Relaxed surfaces of AlRh5Mg2V2 (R-3m)

Miller indices refer to the conventional cell with roughly a = 4.3 Å, c = 26.3 Å. A slab's termination, or an adsorbate's site, needn't be the most stable one. Unless it was free, the lattice is the bulk crystal's, which may come from another functional.

A (0001) slab (4 Al, 8 Mg, 20 Rh and 8 V atoms, net moment 1 μB), relaxed in r2SCAN:
40
Lattice="4.2917 0 0 0 7.4335 0 0 0 32.0853" pbc="T T F"
Rh 0 2.616 7.764
Mg 2.146 1.05 8.01
Mg 0 5.211 7.963
Rh 2.146 3.878 9.183
Rh 0 7.417 9.314
V 2.146 6.182 9.848
V 0 2.495 9.865
Rh 2.146 1.26 10.885
Rh 0 4.942 10.897
Al 2.146 3.705 11.632
Al 0 0.009 11.705
Rh 2.146 6.191 12.501
Rh 0 2.48 12.553
V 2.146 1.242 13.418
V 0 4.954 13.412
Rh 2.146 3.719 14.136
Rh 0 7.43 14.16
Mg 0 2.481 15.2
Mg 2.146 6.192 15.194
Rh 2.146 1.239 16.043
Rh 0 4.956 16.043
Mg 2.146 3.72 16.891
Mg 0 7.431 16.885
Rh 0 2.481 17.926
Rh 2.146 6.192 17.949
V 2.146 1.236 18.668
V 0 4.957 18.674
Rh 0 7.431 19.532
Rh 2.146 3.721 19.585
Al 0 2.469 20.381
Al 2.146 6.206 20.454
Rh 2.146 1.218 21.2
Rh 0 4.969 21.189
V 2.146 3.729 22.237
V 0 7.416 22.221
Rh 0 2.494 22.771
Rh 2.146 6.034 22.903
Mg 2.146 1.428 24.075
Mg 0 4.701 24.122
Rh 0 7.296 24.321

A (0001) slab (2 Al, 4 Mg, 10 Rh and 4 V atoms, net moment 1.6 μB), relaxed in r2SCAN with the first 10 atoms held:
20
Lattice="4.2917 0 0 -2.1459 3.7167 0 0 0 31.2347" pbc="T T F"
Al 0 0 11.661
Rh 0 2.478 12.484
V 2.146 1.239 13.456
Rh 0 0 14.132
Mg 0 2.478 15.192
Rh 2.146 1.239 16.043
Mg 0 0 16.893
Rh 0 2.478 17.954
V 2.146 1.239 18.629
Rh 0 0 19.601
Rh 0 2.478 7.662
Mg 2.146 1.239 8.03
Rh 0 0 9.216
V 0 2.478 9.841
Rh 2.146 1.239 10.861
Al 0 2.478 20.4
Rh 2.146 1.239 21.189
V 0 0 22.27
Rh 0 2.478 22.781
Mg 2.146 1.239 23.972

A (1 0 -1 10) slab (10 Al, 20 Mg, 50 Rh and 20 V atoms), relaxed in r2SCAN:
100
Lattice="4.2917 0 0 0 30.3495 0 0 0 23.4036" pbc="T T F"
Mg 2.146 8.947 6.997
Mg 2.146 24.121 6.997
Mg 2.146 12.121 7.185
Mg 2.146 27.296 7.185
Al 2.146 3.109 7.353
Rh 0 13.865 7.445
Al 2.146 18.284 7.353
Rh 0 29.04 7.445
V 2.146 0.061 7.507
Rh 0 1.661 7.545
Rh 0 10.4 7.542
V 2.146 15.236 7.507
Rh 0 16.836 7.545
Rh 0 25.575 7.542
V 2.146 6.024 7.563
Rh 0 7.432 7.615
V 2.146 21.198 7.563
Rh 0 22.607 7.615
Rh 0 4.536 7.651
Rh 0 19.711 7.651
V 0 9.101 9.417
V 0 24.276 9.417
Rh 2.146 1.689 9.514
V 0 3.033 9.534
Mg 0 12.131 9.45
Rh 2.146 13.591 9.517
Rh 2.146 16.863 9.514
V 0 18.207 9.534
Mg 0 27.306 9.45
Rh 2.146 28.766 9.517
Mg 0 -0.002 9.601
Rh 2.146 7.584 9.64
Rh 2.146 10.497 9.621
Mg 0 15.173 9.601
Rh 2.146 22.759 9.64
Rh 2.146 25.672 9.621
Rh 2.146 4.607 9.651
Al 0 6.092 9.653
Rh 2.146 19.781 9.651
Al 0 21.267 9.653
V 2.146 12.112 11.604
Mg 2.146 15.169 11.617
V 2.146 27.287 11.604
Mg 2.146 30.344 11.617
Rh 0 1.516 11.702
Rh 0 4.663 11.661
Rh 0 7.627 11.713
Al 2.146 9.103 11.702
Rh 0 10.579 11.69
Rh 0 13.544 11.743
Rh 0 16.691 11.702
Rh 0 19.838 11.661
Rh 0 22.802 11.713
Al 2.146 24.278 11.702
Rh 0 25.754 11.69
Rh 0 28.718 11.743
Mg 2.146 3.037 11.786
V 2.146 6.094 11.799
Mg 2.146 18.212 11.786
V 2.146 21.269 11.799
Mg 0 3.033 13.803
Rh 2.146 7.71 13.783
Rh 2.146 10.622 13.764
Al 0 12.114 13.751
Rh 2.146 13.6 13.753
Mg 0 18.208 13.803
Rh 2.146 22.884 13.783
Rh 2.146 25.797 13.764
Al 0 27.289 13.751
Rh 2.146 28.775 13.753
V 0 -0.001 13.87
Rh 2.146 1.343 13.889
Rh 2.146 4.615 13.887
V 0 15.174 13.87
Rh 2.146 16.518 13.889
Rh 2.146 19.79 13.887
Mg 0 6.076 13.953
V 0 9.105 13.987
Mg 0 21.25 13.953
V 0 24.28 13.987
Rh 0 10.775 15.789
V 2.146 12.183 15.841
Rh 0 13.671 15.753
Rh 0 25.95 15.789
V 2.146 27.358 15.841
Rh 0 28.845 15.753
Rh 0 1.371 15.858
V 2.146 2.971 15.897
Rh 0 7.806 15.861
Rh 0 16.546 15.858
V 2.146 18.145 15.897
Rh 0 22.981 15.861
Rh 0 4.342 15.959
Rh 0 19.516 15.959
Al 2.146 15.098 16.051
Al 2.146 30.272 16.051
Mg 2.146 6.086 16.219
Mg 2.146 21.261 16.219
Mg 2.146 9.26 16.407
Mg 2.146 24.435 16.407

A (11-20) slab (10 Al, 20 Mg, 50 Rh and 20 V atoms), relaxed in r2SCAN:
100
Lattice="7.4335 0 0 -2.4778 17.5253 0 0 0 23.1434" pbc="T T F"
Mg 6.204 3.496 6.998
Mg 3.707 5.267 6.998
Mg 1.248 12.259 6.998
Mg -1.248 14.029 6.998
Al 3.717 0 7.256
Al -1.239 8.763 7.256
V 1.263 1.774 7.356
Rh 3.714 2.488 7.425
Rh 1.239 4.381 7.401
Rh 6.197 6.275 7.425
V 1.215 6.989 7.356
V 3.741 10.537 7.356
Rh -1.242 11.251 7.425
Rh 3.717 13.144 7.401
Rh 1.242 15.037 7.425
V 3.693 15.751 7.356
Rh 6.208 0.796 7.466
Rh 3.703 7.967 7.466
Rh 1.252 9.558 7.466
Rh -1.252 16.73 7.466
V 4.955 1.786 9.316
V 4.956 6.977 9.316
V 0 10.549 9.316
V 0 15.739 9.316
Rh -0.01 2.526 9.443
Rh 4.956 4.381 9.363
Rh 2.488 6.237 9.443
Rh 2.468 11.289 9.443
Rh 0 13.144 9.363
Rh 4.966 14.999 9.443
Al 0 0 9.486
Rh 2.494 0.816 9.517
Mg 2.496 3.538 9.46
Mg -0.018 5.225 9.46
Rh -0.017 7.947 9.517
Al 2.478 8.763 9.486
Rh 4.972 9.579 9.517
Mg 4.974 12.3 9.46
Mg 2.459 13.988 9.46
Rh 2.461 16.709 9.517
Al 3.717 0 11.572
Rh 6.202 0.84 11.572
V 1.222 1.775 11.572
Rh 3.732 2.477 11.572
Mg 6.156 3.542 11.572
Rh 1.239 4.381 11.572
Mg 3.756 5.22 11.572
Rh 6.18 6.286 11.572
V 1.256 6.988 11.572
Rh 3.709 7.923 11.572
Al -1.239 8.763 11.572
Rh 1.247 9.602 11.572
V 3.7 10.537 11.572
Rh -1.224 11.239 11.572
Mg 1.2 12.305 11.572
Rh 3.717 13.144 11.572
Mg -1.2 13.983 11.572
Rh 1.224 15.049 11.572
V 3.734 15.751 11.572
Rh -1.247 16.685 11.572
Rh 2.494 0.816 13.627
Rh -0.017 7.947 13.627
Rh 4.972 9.579 13.627
Rh 2.461 16.709 13.627
Al 0 0 13.657
Rh -0.01 2.526 13.7
Mg 2.496 3.538 13.683
Mg -0.018 5.225 13.683
Rh 2.488 6.237 13.7
Al 2.478 8.763 13.657
Rh 2.468 11.289 13.7
Mg 4.974 12.3 13.683
Mg 2.459 13.988 13.683
Rh 4.966 14.999 13.7
V 4.955 1.786 13.828
Rh 4.956 4.381 13.781
V 4.956 6.977 13.828
V 0 10.549 13.828
Rh 0 13.144 13.781
V 0 15.739 13.828
Rh 6.208 0.796 15.677
Rh 3.714 2.488 15.718
Rh 1.239 4.381 15.743
Rh 6.197 6.275 15.718
Rh 3.703 7.967 15.677
Rh 1.252 9.558 15.677
Rh -1.242 11.251 15.718
Rh 3.717 13.144 15.743
Rh 1.242 15.037 15.718
Rh -1.252 16.73 15.677
V 1.263 1.774 15.787
V 1.215 6.989 15.787
V 3.741 10.537 15.787
V 3.693 15.751 15.787
Al 3.717 0 15.887
Al -1.239 8.763 15.887
Mg 6.204 3.496 16.146
Mg 3.707 5.267 16.146
Mg 1.248 12.259 16.146
Mg -1.248 14.029 16.146
